Relaxed structures: In0.8125Ga0.1875As/In0.5625Al0.4375As on In0.625Al0.375As(001)

Each layer is strained to the substrate's lattice, and an alloy is one quasirandom cell.

A superlattice of the two layers (Al11As48Ga5In32), relaxed in r2SCAN:
96
Lattice="8.3835 0 0 0 8.3835 0 0 0 35.8453" pbc="T T T"
Ga 4.23 4.235 0.765
In 8.351 4.233 0.76
In 4.224 8.347 0.77
In 8.337 8.338 0.764
As 2.196 4.198 2.152
As 2.098 -0.001 2.269
As 6.193 4.303 2.28
As 6.269 8.263 2.398
In 2.138 2.137 3.772
In 6.252 2.126 3.781
Ga 6.244 6.244 3.815
In 2.127 6.252 3.78
As 8.29 6.27 5.203
As 0.007 2.101 5.278
As 4.274 6.194 5.321
As 4.193 2.194 5.396
Ga 4.213 4.21 6.812
In 8.374 4.206 6.81
In 4.205 8.368 6.822
In 8.368 8.36 6.812
As 2.199 4.205 8.252
As 6.193 4.193 8.276
As 6.279 0.002 8.397
As 2.104 8.379 8.373
In 2.139 2.14 9.897
In 6.253 2.138 9.903
In 6.251 6.249 9.898
In 2.136 6.251 9.892
As 8.379 2.106 11.424
As 0.002 6.275 11.401
As 4.206 2.201 11.54
As 4.193 6.192 11.517
Ga 4.21 4.212 12.984
In 8.369 4.204 12.982
In 4.206 8.374 12.979
In 8.36 8.368 12.98
As 2.198 4.191 14.404
As 2.102 0.007 14.51
As 6.191 4.272 14.478
As 6.269 8.291 14.585
In 2.142 2.131 16.024
In 6.247 2.121 16.015
Ga 6.242 6.25 15.977
In 2.132 6.257 16.011
As 8.264 6.272 17.386
As 0 2.095 17.517
As 4.305 6.195 17.52
As 4.198 2.185 17.652
Al 4.232 4.226 19.021
In 8.342 4.225 19.009
In 8.337 8.336 19.022
In 4.232 8.344 19.059
As 2.189 4.311 20.407
As 6.191 4.194 20.532
As 2.083 8.274 20.563
As 6.294 0 20.687
Al 6.274 2.147 21.949
In 2.107 2.15 21.933
Al 2.107 6.237 21.929
Al 6.274 6.239 21.942
As 0 6.17 23.27
As 4.19 6.184 23.291
As 4.3 2.194 23.403
As 8.275 2.203 23.382
Al 4.222 4.225 24.794
Al 8.352 4.223 24.79
In 4.225 8.346 24.797
In 8.344 8.345 24.796
As 2.095 4.197 26.088
As 6.287 4.308 26.201
As 2.102 0.005 26.297
As 6.274 8.28 26.411
In 2.116 2.163 27.764
In 6.271 2.159 27.764
In 2.115 6.23 27.764
Al 6.274 6.234 27.763
As 8.275 6.268 29.18
As 0.002 2.103 29.296
As 4.305 6.162 29.254
As 4.194 2.213 29.37
Al 4.226 4.223 30.787
In 8.347 4.223 30.805
In 4.226 8.346 30.751
In 8.342 8.341 30.796
As 2.198 4.304 32.197
As 6.181 4.194 32.31
As 2.116 8.277 32.297
As 6.257 0.002 32.411
In 2.133 2.13 33.701
Al 6.25 2.129 33.705
Al 2.133 6.256 33.689
Al 6.252 6.259 33.696
As 0 6.276 34.966
As 8.271 2.1 35.09
As 4.194 6.197 35.088
As 4.306 2.192 35.209
